Relaxed structures from a DFT study of Ni substituting for Al at the coincidence interface of NiAl(110) with Si-terminated 3C-SiC(111)

They can include metastable forms and reference structures, such as a clean host or a free molecule. Learned potentials proposed many of the starting structures, and made any amorphous part.

A slab (Al59C56Ni61Si56, net moment 2.1 μB), relaxed in r2SCAN with the first 48 atoms held:
232
Lattice="0 8.0993 0 -14.3177 0 0 0 0 33.24" pbc="T T F"
Si -14.271 0.016 14.029
Si -2.995 0.574 14.04
Si -0.983 2.911 14
Si -4.018 3.498 13.998
Si -13.252 5.197 14.044
Si -1.98 5.768 14.022
Si -5.034 6.35 14.031
Si -8.126 6.944 14.022
Si -6.059 1.154 14.105
Si -9.154 1.729 14.142
Si -12.248 2.318 14.051
Si -7.07 4.089 14.058
Si -10.185 4.643 14.057
Si -11.228 7.547 14.056
C -2.678 2.324 14.635
C -5.705 2.917 14.592
C -0.622 4.632 14.622
C -3.672 5.217 14.618
C -12.92 6.954 14.571
C -1.64 7.537 14.625
C -4.682 0.003 14.721
C -10.888 1.192 14.744
C -13.958 1.771 14.692
C -8.787 3.513 14.713
C -11.867 4.051 14.686
C -6.752 5.821 14.674
C -9.829 6.373 14.699
C -7.776 0.564 14.789
Al -10.721 2.905 16.445
Ni -0.546 0.825 16.458
Ni -3.714 1.017 16.47
Al -13.605 2.851 16.503
Al -2.242 3.004 16.506
Al -5.167 3.062 16.527
Ni -9.293 4.966 16.465
Al -13.447 6.874 16.506
Al -2.092 6.977 16.52
Al -7.948 3.015 16.563
Ni -12.108 4.766 16.646
Ni -0.666 4.854 16.634
Ni -3.642 5.084 16.633
Ni -6.503 5.178 16.638
Al -10.624 6.894 16.598
Al -7.863 7.052 16.592
Al -5.022 7.127 16.579
Ni -11.882 0.852 16.651
Ni -6.678 0.978 16.685
Ni -9.283 0.918 16.761
Si -3.042 0.544 6.502
Si -6.114 1.131 6.515
Si -9.178 1.706 6.527
Si -12.236 2.282 6.518
Si -0.994 2.859 6.505
Si -4.072 3.437 6.508
Si -7.138 4.016 6.524
Si -10.189 4.599 6.529
Si -13.256 5.172 6.512
Si -2.015 5.748 6.5
Si -5.09 6.333 6.505
Si -8.151 6.918 6.52
Si -11.214 7.49 6.52
Si -14.284 8.065 6.506
C -7.808 0.56 7.126
C -10.873 1.133 7.127
C -13.941 1.711 7.104
C -2.697 2.289 7.098
C -5.767 2.871 7.121
C -8.83 3.446 7.137
C -11.888 4.025 7.122
C -0.642 4.603 7.099
C -3.718 5.184 7.096
C -6.787 5.763 7.113
C -9.846 6.345 7.125
C -12.914 6.918 7.111
C -1.669 7.493 7.096
C -4.743 8.077 7.102
Si -7.803 0.567 9.029
Si -10.869 1.142 9.028
Si -13.94 1.717 9.008
Si -2.695 2.296 9.002
Si -5.763 2.876 9.024
Si -8.824 3.453 9.039
Si -11.887 4.032 9.026
Si -0.64 4.612 9.002
Si -3.713 5.192 9.001
Si -6.781 5.771 9.016
Si -9.844 6.352 9.028
Si -12.912 6.925 9.014
Si -1.666 7.501 9.001
Si -4.737 8.083 9.007
C -12.57 0.569 9.635
C -1.327 1.146 9.613
C -4.396 1.723 9.629
C -13.591 3.458 9.622
C -2.342 4.042 9.605
C -5.413 4.624 9.626
C -8.478 5.201 9.643
C -11.542 5.779 9.639
C -0.294 6.355 9.62
C -3.368 6.934 9.616
C -6.435 7.513 9.634
C -7.459 2.304 9.662
C -10.523 2.88 9.66
C -9.5 8.096 9.651
Si -9.499 0.006 11.547
Si -12.573 0.575 11.53
Si -1.327 1.154 11.507
Si -4.392 1.73 11.529
Si -13.593 3.47 11.516
Si -2.339 4.053 11.497
Si -5.405 4.628 11.521
Si -8.472 5.2 11.537
Si -11.544 5.78 11.538
Si -0.29 6.361 11.52
Si -3.358 6.942 11.515
Si -6.424 7.523 11.53
Si -7.451 2.308 11.568
Si -10.519 2.886 11.562
C -14.276 0.018 12.13
C -3.024 0.584 12.138
C -0.978 2.897 12.112
C -4.033 3.479 12.107
C -13.238 5.202 12.133
C -1.99 5.793 12.117
C -5.059 6.376 12.136
C -8.129 6.953 12.148
C -6.089 1.149 12.181
C -9.153 1.736 12.216
C -12.23 2.316 12.159
C -7.105 4.06 12.155
C -10.169 4.632 12.163
C -11.192 7.53 12.161
Al -2.14 0.928 18.433
Al -13.554 0.882 18.501
Al -5.041 0.973 18.534
Ni -0.723 2.916 18.515
Ni -6.507 3.007 18.518
Ni -3.635 2.977 18.47
Al -2.139 4.974 18.547
Ni -12.105 6.945 18.515
Ni -3.555 7.025 18.526
Ni -0.649 6.976 18.45
Ni -12.137 2.877 18.556
Ni -9.334 2.939 18.552
Al -13.568 4.925 18.571
Al -10.704 4.938 18.576
Al -7.907 4.996 18.58
Al -5.036 5.017 18.578
Ni -9.28 7.007 18.616
Ni -6.457 7.057 18.614
Al -10.707 0.899 18.68
Al -7.896 0.952 18.699
Ni -3.559 0.917 20.5
Ni -0.713 0.933 20.487
Al -2.151 2.94 20.544
Al -2.119 7.005 20.546
Ni -12.183 0.933 20.609
Ni -6.423 0.909 20.624
Al -13.604 2.938 20.575
Al -10.739 2.949 20.621
Al -5.012 2.949 20.561
Al -7.876 2.958 20.614
Ni -12.17 4.964 20.587
Ni -9.31 4.977 20.595
Ni -6.442 4.984 20.58
Ni -3.56 4.971 20.571
Ni -0.708 4.968 20.579
Al -13.592 6.996 20.563
Al -10.745 6.987 20.627
Al -7.871 6.995 20.647
Al -4.986 7.006 20.589
Ni -9.31 0.92 20.699
Al -13.624 0.921 22.594
Al -7.851 0.922 22.643
Al -4.974 0.921 22.591
Al -2.137 0.921 22.552
Ni -6.412 2.936 22.623
Ni -3.565 2.952 22.604
Ni -0.717 2.953 22.623
Al -13.604 4.974 22.614
Al -10.739 4.972 22.63
Al -7.866 4.968 22.619
Al -4.998 4.967 22.581
Al -2.14 4.97 22.595
Ni -12.189 7.006 22.643
Ni -6.41 6.992 22.65
Ni -3.561 6.988 22.619
Ni -0.716 6.989 22.61
Al -10.761 0.923 22.651
Ni -12.187 2.948 22.651
Ni -9.307 2.936 22.651
Ni -9.311 7.006 22.668
Ni -12.194 0.922 24.642
Ni -9.301 0.919 24.641
Ni -6.404 0.917 24.61
Ni -3.56 0.919 24.582
Ni -0.727 0.922 24.601
Al -7.851 2.941 24.644
Al -2.15 2.938 24.629
Al -4.993 2.964 24.643
Ni -12.18 4.964 24.632
Ni -9.282 4.971 24.639
Ni -6.424 4.977 24.594
Ni -3.565 4.972 24.589
Ni -0.737 4.964 24.641
Al -2.143 7 24.631
Al -13.615 2.948 24.657
Al -10.738 2.95 24.665
Al -13.614 6.989 24.651
Al -10.745 6.989 24.666
Al -7.855 7.001 24.656
Al -4.987 6.976 24.657
Ni -6.414 2.932 26.545
Ni -3.577 2.93 26.544
Ni -12.179 2.941 26.568
Ni -9.278 2.951 26.557
Ni -0.743 2.957 26.56
Ni -4.995 4.973 26.568
Ni -12.182 6.995 26.567
Ni -9.286 6.99 26.563
Ni -6.415 7.014 26.555
Ni -3.566 7.015 26.55
Ni -0.736 6.983 26.558
Al -13.625 0.92 26.75
Al -10.732 0.921 26.749
Al -7.843 0.922 26.735
Al -4.99 0.922 26.718
Al -2.155 0.923 26.734
Al -13.613 4.969 26.743
Al -10.726 4.968 26.739
Al -7.768 4.97 26.737
Al -2.242 4.97 26.741

A slab (Al59C56Ni61Si56, net moment 3.9 μB), relaxed in r2SCAN with the first 48 atoms held:
232
Lattice="0 8.0993 0 -14.3177 0 0 0 0 33.24" pbc="T T F"
Si -14.271 0.016 14.029
Si -2.995 0.574 14.04
Si -0.983 2.911 14
Si -4.018 3.498 13.998
Si -13.252 5.197 14.044
Si -1.98 5.768 14.022
Si -5.034 6.35 14.031
Si -8.126 6.944 14.022
Si -6.059 1.154 14.105
Si -9.154 1.729 14.142
Si -12.248 2.318 14.051
Si -7.07 4.089 14.058
Si -10.185 4.643 14.057
Si -11.228 7.547 14.056
C -2.678 2.324 14.635
C -5.705 2.917 14.592
C -0.622 4.632 14.622
C -3.672 5.217 14.618
C -12.92 6.954 14.571
C -1.64 7.537 14.625
C -4.682 0.003 14.721
C -10.888 1.192 14.744
C -13.958 1.771 14.692
C -8.787 3.513 14.713
C -11.867 4.051 14.686
C -6.752 5.821 14.674
C -9.829 6.373 14.699
C -7.776 0.564 14.789
Al -10.721 2.905 16.445
Ni -0.546 0.825 16.458
Ni -3.714 1.017 16.47
Al -13.605 2.851 16.503
Al -2.242 3.004 16.506
Al -5.167 3.062 16.527
Ni -9.293 4.966 16.465
Al -13.447 6.874 16.506
Al -2.092 6.977 16.52
Al -7.948 3.015 16.563
Ni -12.108 4.766 16.646
Ni -0.666 4.854 16.634
Ni -3.642 5.084 16.633
Ni -6.503 5.178 16.638
Al -10.624 6.894 16.598
Al -7.863 7.052 16.592
Al -5.022 7.127 16.579
Ni -11.882 0.852 16.651
Ni -6.678 0.978 16.685
Ni -9.283 0.918 16.761
Ni -3.721 5.174 5.096
Si -3.044 0.537 6.498
Si -6.114 1.127 6.519
Si -9.177 1.707 6.523
Si -12.239 2.283 6.513
Si -1.009 2.866 6.491
Si -4.064 3.451 6.506
Si -7.123 4.021 6.507
Si -10.188 4.601 6.525
Si -13.262 5.175 6.512
Si -2.033 5.74 6.495
Si -5.075 6.316 6.502
Si -8.15 6.918 6.518
Si -11.214 7.491 6.517
Si -14.288 8.063 6.502
C -7.81 0.56 7.124
C -10.875 1.135 7.123
C -13.949 1.714 7.09
C -2.704 2.282 7.094
C -5.76 2.867 7.111
C -8.823 3.449 7.124
C -11.89 4.027 7.115
C -0.647 4.606 7.095
C -6.783 5.766 7.107
C -9.846 6.346 7.122
C -12.916 6.92 7.107
C -1.671 7.487 7.087
C -4.746 8.069 7.092
C -3.718 5.179 7.208
Si -7.803 0.566 9.027
Si -10.87 1.143 9.025
Si -13.943 1.718 8.999
Si -2.697 2.295 9
Si -5.76 2.876 9.02
Si -8.822 3.455 9.03
Si -11.888 4.033 9.021
Si -0.642 4.612 9
Si -3.713 5.19 9.048
Si -6.779 5.772 9.014
Si -9.845 6.352 9.025
Si -12.914 6.926 9.012
Si -1.669 7.498 8.998
Si -4.737 8.079 9.003
C -12.571 0.571 9.63
C -1.327 1.144 9.607
C -4.396 1.721 9.626
C -13.591 3.458 9.617
C -2.338 4.036 9.62
C -5.419 4.621 9.639
C -8.478 5.202 9.639
C -11.543 5.779 9.637
C -0.295 6.355 9.619
C -3.367 6.938 9.63
C -6.435 7.513 9.633
C -9.501 8.097 9.649
C -7.458 2.304 9.656
C -10.521 2.882 9.654
Si -9.5 0.006 11.546
Si -12.574 0.576 11.527
Si -1.327 1.153 11.505
Si -4.392 1.73 11.528
Si -13.592 3.47 11.514
Si -2.336 4.05 11.505
Si -5.41 4.626 11.528
Si -8.473 5.2 11.535
Si -11.544 5.78 11.536
Si -0.29 6.361 11.519
Si -3.357 6.945 11.522
Si -6.424 7.523 11.53
Si -7.451 2.308 11.565
Si -10.518 2.886 11.558
C -14.276 0.018 12.129
C -3.023 0.586 12.141
C -0.976 2.894 12.114
C -4.033 3.478 12.108
C -13.239 5.202 12.132
C -1.989 5.793 12.119
C -5.06 6.376 12.138
C -8.13 6.952 12.147
C -6.09 1.149 12.18
C -9.153 1.736 12.214
C -12.229 2.316 12.157
C -7.108 4.059 12.158
C -10.17 4.632 12.161
C -11.193 7.531 12.159
Al -2.143 0.927 18.433
Ni -0.653 6.975 18.449
Al -13.556 0.882 18.499
Al -5.041 0.973 18.535
Ni -0.729 2.916 18.512
Ni -6.502 3.007 18.519
Ni -3.638 2.978 18.471
Ni -12.105 6.942 18.514
Ni -3.56 7.024 18.527
Ni -12.135 2.878 18.554
Ni -9.329 2.938 18.551
Al -13.573 4.924 18.568
Al -10.697 4.937 18.573
Al -7.898 4.995 18.586
Al -5.035 5.017 18.585
Al -2.147 4.975 18.552
Ni -9.273 7.006 18.614
Ni -6.452 7.055 18.615
Al -10.704 0.898 18.677
Al -7.891 0.951 18.698
Ni -3.565 0.916 20.498
Ni -0.721 0.933 20.484
Al -2.159 2.941 20.547
Al -2.128 7.004 20.548
Ni -12.183 0.933 20.602
Ni -6.415 0.91 20.624
Al -13.609 2.937 20.566
Al -10.732 2.948 20.612
Al -7.866 2.959 20.616
Al -5.01 2.951 20.572
Ni -12.169 4.963 20.573
Ni -9.3 4.977 20.594
Ni -6.431 4.983 20.605
Ni -3.568 4.972 20.597
Ni -0.719 4.968 20.578
Al -13.597 6.995 20.554
Al -10.74 6.987 20.617
Al -7.861 6.994 20.649
Al -4.985 7.005 20.6
Ni -9.301 0.919 20.692
Al -2.14 0.922 22.549
Al -13.627 0.922 22.581
Al -10.756 0.924 22.636
Al -7.848 0.922 22.639
Al -4.974 0.923 22.604
Ni -12.186 2.949 22.629
Ni -9.302 2.939 22.64
Ni -6.407 2.941 22.638
Ni -3.57 2.957 22.618
Ni -0.721 2.955 22.613
Al -13.603 4.975 22.593
Al -10.74 4.974 22.607
Al -7.849 4.969 22.638
Al -4.997 4.967 22.638
Al -2.153 4.971 22.616
Ni -12.189 7.008 22.622
Ni -3.567 6.985 22.635
Ni -0.72 6.989 22.599
Ni -9.306 7.005 22.657
Ni -6.402 6.989 22.665
Ni -12.191 0.923 24.622
Ni -9.302 0.92 24.634
Ni -6.417 0.918 24.61
Ni -3.548 0.921 24.582
Ni -0.724 0.923 24.596
Al -13.607 2.944 24.634
Al -10.744 2.947 24.642
Al -7.868 2.95 24.634
Al -2.135 2.947 24.619
Ni -12.179 4.965 24.61
Ni -9.313 4.972 24.607
Ni -0.706 4.965 24.612
Al -13.606 6.995 24.629
Al -10.75 6.994 24.643
Al -7.872 6.994 24.644
Al -2.126 6.994 24.621
Al -4.992 2.958 24.688
Ni -6.407 4.977 24.682
Ni -3.577 4.974 24.676
Al -4.987 6.984 24.703
Ni -9.317 2.943 26.549
Ni -6.519 2.918 26.539
Ni -3.473 2.916 26.536
Ni -6.522 7.032 26.547
Ni -3.46 7.031 26.543
Ni -12.177 2.941 26.552
Ni -0.701 2.948 26.552
Ni -12.178 6.997 26.551
Ni -9.323 7 26.556
Ni -0.696 6.993 26.55
Al -13.607 0.921 26.741
Al -10.745 0.922 26.741
Al -7.874 0.925 26.748
Al -4.988 0.923 26.7
Al -2.125 0.925 26.747
Al -13.592 4.97 26.735
Al -10.743 4.97 26.733
Al -7.892 4.972 26.719
Al -2.122 4.97 26.724

A slab (Al59C56Ni61Si56, net moment 13.5 μB), relaxed in r2SCAN with the first 48 atoms held:
232
Lattice="0 8.0993 0 -14.3177 0 0 0 0 33.24" pbc="T T F"
Si -14.271 0.016 14.029
Si -2.995 0.574 14.04
Si -0.983 2.911 14
Si -4.018 3.498 13.998
Si -13.252 5.197 14.044
Si -1.98 5.768 14.022
Si -5.034 6.35 14.031
Si -8.126 6.944 14.022
Si -6.059 1.154 14.105
Si -9.154 1.729 14.142
Si -12.248 2.318 14.051
Si -7.07 4.089 14.058
Si -10.185 4.643 14.057
Si -11.228 7.547 14.056
C -2.678 2.324 14.635
C -5.705 2.917 14.592
C -0.622 4.632 14.622
C -3.672 5.217 14.618
C -12.92 6.954 14.571
C -1.64 7.537 14.625
C -4.682 0.003 14.721
C -10.888 1.192 14.744
C -13.958 1.771 14.692
C -8.787 3.513 14.713
C -11.867 4.051 14.686
C -6.752 5.821 14.674
C -9.829 6.373 14.699
C -7.776 0.564 14.789
Al -10.721 2.905 16.445
Ni -0.546 0.825 16.458
Ni -3.714 1.017 16.47
Al -13.605 2.851 16.503
Al -2.242 3.004 16.506
Al -5.167 3.062 16.527
Ni -9.293 4.966 16.465
Al -13.447 6.874 16.506
Al -2.092 6.977 16.52
Al -7.948 3.015 16.563
Ni -12.108 4.766 16.646
Ni -0.666 4.854 16.634
Ni -3.642 5.084 16.633
Ni -6.503 5.178 16.638
Al -10.624 6.894 16.598
Al -7.863 7.052 16.592
Al -5.022 7.127 16.579
Ni -11.882 0.852 16.651
Ni -6.678 0.978 16.685
Ni -9.283 0.918 16.761
Si -3.042 0.544 6.5
Si -6.113 1.128 6.512
Si -9.175 1.708 6.521
Si -12.237 2.284 6.515
Si -0.993 2.858 6.503
Si -4.07 3.438 6.506
Si -7.135 4.019 6.519
Si -10.193 4.599 6.524
Si -13.256 5.174 6.51
Si -2.016 5.751 6.498
Si -5.09 6.333 6.503
Si -8.154 6.916 6.517
Si -11.215 7.493 6.516
Si -14.284 8.065 6.504
C -7.809 0.558 7.125
C -10.872 1.135 7.125
C -13.941 1.709 7.106
C -2.697 2.289 7.098
C -5.767 2.869 7.119
C -8.83 3.448 7.134
C -11.891 4.025 7.123
C -0.644 4.603 7.098
C -3.719 5.183 7.097
C -6.787 5.764 7.114
C -9.85 6.344 7.125
C -12.915 6.918 7.112
C -1.67 7.495 7.097
C -4.742 8.076 7.104
Si -7.803 0.566 9.028
Si -10.869 1.142 9.027
Si -13.94 1.716 9.009
Si -2.695 2.296 9.003
Si -5.763 2.875 9.024
Si -8.824 3.454 9.037
Si -11.888 4.032 9.027
Si -0.64 4.611 9.002
Si -3.714 5.191 9.002
Si -6.781 5.771 9.017
Si -9.845 6.351 9.027
Si -12.912 6.924 9.015
Si -1.666 7.501 9.002
Si -4.737 8.082 9.008
C -12.569 0.569 9.634
C -1.327 1.146 9.613
C -4.396 1.723 9.628
C -13.592 3.458 9.622
C -2.342 4.041 9.605
C -5.414 4.623 9.625
C -8.479 5.201 9.642
C -11.542 5.778 9.64
C -0.294 6.355 9.62
C -3.367 6.933 9.616
C -6.436 7.513 9.634
C -9.501 8.096 9.649
C -7.46 2.304 9.66
C -10.522 2.881 9.658
Si -9.499 0.006 11.547
Si -12.573 0.575 11.53
Si -1.327 1.154 11.507
Si -4.392 1.73 11.529
Si -13.593 3.47 11.516
Si -2.339 4.053 11.498
Si -5.405 4.628 11.521
Si -8.472 5.2 11.536
Si -11.544 5.78 11.538
Si -0.29 6.361 11.52
Si -3.358 6.941 11.515
Si -6.424 7.523 11.53
Si -7.451 2.308 11.567
Si -10.519 2.886 11.561
C -14.276 0.018 12.13
C -3.024 0.584 12.137
C -0.978 2.897 12.111
C -4.032 3.479 12.106
C -13.238 5.202 12.132
C -1.989 5.793 12.116
C -5.059 6.376 12.135
C -8.129 6.953 12.147
C -6.089 1.149 12.18
C -9.153 1.736 12.214
C -12.23 2.316 12.158
C -7.105 4.06 12.154
C -10.169 4.632 12.162
C -11.192 7.53 12.16
Al -2.141 0.929 18.431
Al -13.554 0.883 18.499
Al -5.044 0.973 18.538
Ni -9.334 2.941 18.543
Ni -0.725 2.917 18.514
Ni -6.505 3.008 18.512
Ni -3.64 2.977 18.472
Al -2.143 4.975 18.547
Ni -12.104 6.946 18.514
Ni -3.559 7.025 18.528
Ni -0.651 6.975 18.451
Ni -12.134 2.879 18.555
Al -13.569 4.926 18.567
Al -10.699 4.94 18.576
Al -7.903 4.997 18.583
Al -5.039 5.019 18.582
Ni -9.276 7.007 18.618
Ni -6.456 7.058 18.619
Al -10.702 0.9 18.681
Al -7.895 0.952 18.699
Ni -3.557 0.916 20.495
Ni -0.716 0.935 20.484
Al -2.153 2.942 20.545
Al -2.123 7.007 20.549
Ni -12.186 0.934 20.603
Ni -6.432 0.909 20.634
Al -13.606 2.94 20.57
Al -10.734 2.95 20.612
Al -7.875 2.96 20.605
Al -5.012 2.951 20.563
Ni -12.172 4.967 20.576
Ni -9.301 4.982 20.601
Ni -6.443 4.986 20.595
Ni -3.563 4.975 20.576
Ni -0.713 4.971 20.571
Al -13.594 6.998 20.561
Al -10.742 6.99 20.624
Al -4.988 7.008 20.598
Ni -9.296 0.918 20.705
Al -7.869 6.997 20.653
Al -13.625 0.924 22.589
Al -10.76 0.919 22.638
Al -4.974 0.918 22.592
Al -2.14 0.924 22.558
Ni -9.33 2.945 22.62
Ni -6.392 2.941 22.593
Ni -12.186 2.951 22.636
Ni -3.563 2.955 22.606
Ni -0.72 2.955 22.619
Al -13.602 4.977 22.6
Al -10.743 4.985 22.611
Al -4.998 4.978 22.6
Al -2.139 4.974 22.596
Ni -12.191 7.011 22.636
Ni -3.557 6.991 22.629
Ni -0.718 6.993 22.609
Al -7.852 0.977 22.688
Al -7.865 4.926 22.654
Ni -9.291 7.011 22.661
Ni -6.433 6.997 22.654
Ni -12.183 0.926 24.629
Ni -9.312 0.928 24.64
Ni -6.407 0.924 24.635
Ni -3.565 0.925 24.605
Ni -0.725 0.924 24.6
Al -13.608 2.947 24.642
Ni -7.854 2.948 24.587
Al -2.148 2.949 24.632
Al -10.716 2.95 24.627
Al -5.027 2.951 24.61
Ni -12.172 4.967 24.62
Ni -9.307 4.966 24.618
Ni -6.423 4.978 24.622
Ni -3.574 4.976 24.618
Ni -0.716 4.969 24.618
Al -13.607 6.997 24.643
Al -2.14 6.998 24.639
Al -10.733 6.995 24.654
Al -7.865 6.998 24.657
Al -5.003 6.999 24.651
Ni -12.163 2.944 26.544
Ni -9.3 2.946 26.498
Ni -6.418 2.949 26.505
Ni -3.587 2.951 26.535
Ni -0.722 2.949 26.55
Ni -12.173 6.997 26.559
Ni -9.3 7 26.564
Ni -6.433 7.001 26.567
Ni -3.566 6.997 26.56
Ni -0.715 6.995 26.557
Al -13.611 0.926 26.738
Al -10.734 0.928 26.746
Al -7.862 0.948 26.68
Al -4.997 0.927 26.746
Al -2.143 0.928 26.734
Al -7.867 4.949 26.677
Al -13.599 4.968 26.735
Al -10.729 4.968 26.74
Al -5.009 4.971 26.744
Al -2.144 4.969 26.734

A slab (Al59C56Ni61Si56, net moment 13.7 μB), relaxed in r2SCAN with the first 48 atoms held:
232
Lattice="0 8.0993 0 -14.3177 0 0 0 0 33.24" pbc="T T F"
Si -14.271 0.016 14.029
Si -2.995 0.574 14.04
Si -0.983 2.911 14
Si -4.018 3.498 13.998
Si -13.252 5.197 14.044
Si -1.98 5.768 14.022
Si -5.034 6.35 14.031
Si -8.126 6.944 14.022
Si -6.059 1.154 14.105
Si -9.154 1.729 14.142
Si -12.248 2.318 14.051
Si -7.07 4.089 14.058
Si -10.185 4.643 14.057
Si -11.228 7.547 14.056
C -2.678 2.324 14.635
C -5.705 2.917 14.592
C -0.622 4.632 14.622
C -3.672 5.217 14.618
C -12.92 6.954 14.571
C -1.64 7.537 14.625
C -4.682 0.003 14.721
C -10.888 1.192 14.744
C -13.958 1.771 14.692
C -8.787 3.513 14.713
C -11.867 4.051 14.686
C -6.752 5.821 14.674
C -9.829 6.373 14.699
C -7.776 0.564 14.789
Al -10.721 2.905 16.445
Ni -0.546 0.825 16.458
Ni -3.714 1.017 16.47
Al -13.605 2.851 16.503
Al -2.242 3.004 16.506
Al -5.167 3.062 16.527
Ni -9.293 4.966 16.465
Al -13.447 6.874 16.506
Al -2.092 6.977 16.52
Al -7.948 3.015 16.563
Ni -12.108 4.766 16.646
Ni -0.666 4.854 16.634
Ni -3.642 5.084 16.633
Ni -6.503 5.178 16.638
Al -10.624 6.894 16.598
Al -7.863 7.052 16.592
Al -5.022 7.127 16.579
Ni -11.882 0.852 16.651
Ni -6.678 0.978 16.685
Ni -9.283 0.918 16.761
Si -3.042 0.544 6.5
Si -6.113 1.128 6.512
Si -9.175 1.708 6.521
Si -12.237 2.284 6.515
Si -0.993 2.858 6.503
Si -4.07 3.438 6.506
Si -7.136 4.019 6.519
Si -10.193 4.599 6.524
Si -13.256 5.174 6.51
Si -2.016 5.751 6.498
Si -5.09 6.333 6.503
Si -8.154 6.916 6.517
Si -11.215 7.493 6.516
Si -14.284 8.065 6.504
C -7.809 0.558 7.125
C -10.873 1.135 7.125
C -13.941 1.709 7.106
C -2.697 2.289 7.098
C -5.767 2.869 7.119
C -8.83 3.448 7.134
C -11.892 4.026 7.123
C -0.644 4.603 7.098
C -3.719 5.183 7.097
C -6.787 5.764 7.114
C -9.85 6.344 7.125
C -12.915 6.918 7.112
C -1.67 7.495 7.097
C -4.742 8.076 7.104
Si -7.803 0.566 9.028
Si -10.869 1.142 9.027
Si -13.94 1.716 9.009
Si -2.695 2.296 9.003
Si -5.763 2.875 9.024
Si -8.824 3.454 9.037
Si -11.888 4.032 9.027
Si -0.64 4.611 9.002
Si -3.714 5.191 9.002
Si -6.781 5.771 9.017
Si -9.845 6.351 9.027
Si -12.912 6.924 9.015
Si -1.667 7.501 9.002
Si -4.737 8.082 9.008
C -12.569 0.569 9.634
C -1.327 1.146 9.613
C -4.396 1.723 9.628
C -13.592 3.458 9.622
C -2.342 4.041 9.605
C -5.414 4.623 9.625
C -8.479 5.201 9.642
C -11.542 5.778 9.64
C -0.294 6.355 9.62
C -3.367 6.933 9.616
C -6.436 7.513 9.634
C -9.501 8.096 9.649
C -7.46 2.304 9.659
C -10.522 2.881 9.658
Si -9.499 0.006 11.547
Si -12.573 0.575 11.53
Si -1.327 1.154 11.508
Si -4.392 1.73 11.529
Si -13.593 3.47 11.517
Si -2.339 4.053 11.498
Si -5.405 4.628 11.521
Si -8.472 5.2 11.536
Si -11.544 5.78 11.538
Si -0.29 6.361 11.52
Si -3.358 6.941 11.515
Si -6.425 7.523 11.53
Si -7.451 2.308 11.567
Si -10.519 2.886 11.561
C -14.276 0.018 12.13
C -3.024 0.584 12.137
C -0.978 2.897 12.111
C -4.033 3.479 12.106
C -13.238 5.202 12.132
C -1.989 5.793 12.116
C -5.059 6.376 12.135
C -8.129 6.953 12.147
C -6.089 1.149 12.18
C -9.153 1.736 12.214
C -12.23 2.316 12.158
C -7.105 4.06 12.154
C -10.169 4.632 12.162
C -11.192 7.531 12.16
Al -2.14 0.928 18.433
Al -13.554 0.882 18.501
Al -5.041 0.973 18.534
Ni -0.723 2.916 18.514
Ni -6.507 3.007 18.518
Ni -3.635 2.978 18.47
Al -2.14 4.975 18.547
Ni -12.105 6.945 18.515
Ni -3.555 7.025 18.526
Ni -0.649 6.975 18.45
Ni -12.136 2.877 18.555
Ni -9.334 2.939 18.552
Al -13.568 4.925 18.571
Al -10.704 4.938 18.576
Al -7.907 4.996 18.58
Al -5.036 5.017 18.578
Ni -9.279 7.008 18.616
Ni -6.457 7.058 18.614
Al -10.707 0.899 18.68
Al -7.896 0.952 18.699
Ni -3.559 0.916 20.5
Ni -0.713 0.933 20.487
Al -2.152 2.941 20.544
Al -2.119 7.005 20.546
Ni -12.183 0.934 20.609
Ni -6.423 0.909 20.624
Al -13.604 2.938 20.575
Al -10.739 2.949 20.621
Al -5.012 2.949 20.562
Al -7.876 2.958 20.614
Ni -12.17 4.964 20.587
Ni -9.31 4.977 20.595
Ni -6.442 4.984 20.58
Ni -3.561 4.971 20.571
Ni -0.709 4.968 20.579
Al -13.592 6.996 20.563
Al -10.745 6.987 20.626
Al -7.871 6.995 20.647
Al -4.986 7.006 20.589
Ni -9.31 0.92 20.699
Al -13.624 0.921 22.593
Al -7.85 0.922 22.643
Al -4.974 0.922 22.591
Al -2.137 0.921 22.552
Ni -6.412 2.936 22.624
Ni -3.565 2.952 22.605
Ni -0.717 2.953 22.622
Al -13.605 4.974 22.614
Al -10.739 4.973 22.63
Al -7.866 4.968 22.619
Al -4.998 4.967 22.582
Al -2.14 4.971 22.595
Ni -12.189 7.006 22.643
Ni -3.561 6.988 22.62
Ni -0.716 6.989 22.61
Al -10.761 0.923 22.65
Ni -12.187 2.948 22.65
Ni -9.307 2.936 22.651
Ni -9.311 7.006 22.668
Ni -6.41 6.993 22.65
Ni -12.194 0.923 24.642
Ni -9.301 0.919 24.641
Ni -6.404 0.917 24.61
Ni -3.561 0.92 24.583
Ni -0.727 0.922 24.601
Al -7.851 2.941 24.644
Al -2.151 2.938 24.63
Al -4.993 2.965 24.645
Ni -12.181 4.964 24.631
Ni -9.281 4.971 24.639
Ni -6.425 4.977 24.594
Ni -3.563 4.972 24.589
Ni -0.738 4.965 24.641
Al -2.143 7.001 24.631
Al -13.615 2.948 24.656
Al -10.738 2.951 24.665
Al -13.614 6.99 24.651
Al -10.745 6.989 24.666
Al -7.856 7.002 24.656
Al -4.987 6.976 24.659
Ni -6.414 2.932 26.547
Ni -3.577 2.93 26.545
Ni -12.18 2.942 26.567
Ni -9.278 2.951 26.557
Ni -0.743 2.957 26.56
Ni -4.994 4.973 26.566
Ni -12.182 6.995 26.567
Ni -9.286 6.99 26.563
Ni -6.415 7.015 26.556
Ni -3.567 7.015 26.551
Ni -0.736 6.983 26.558
Al -13.625 0.921 26.75
Al -10.733 0.921 26.749
Al -7.844 0.922 26.735
Al -4.99 0.922 26.72
Al -2.155 0.923 26.734
Al -13.613 4.969 26.743
Al -10.726 4.969 26.739
Al -7.769 4.97 26.738
Al -2.242 4.97 26.742
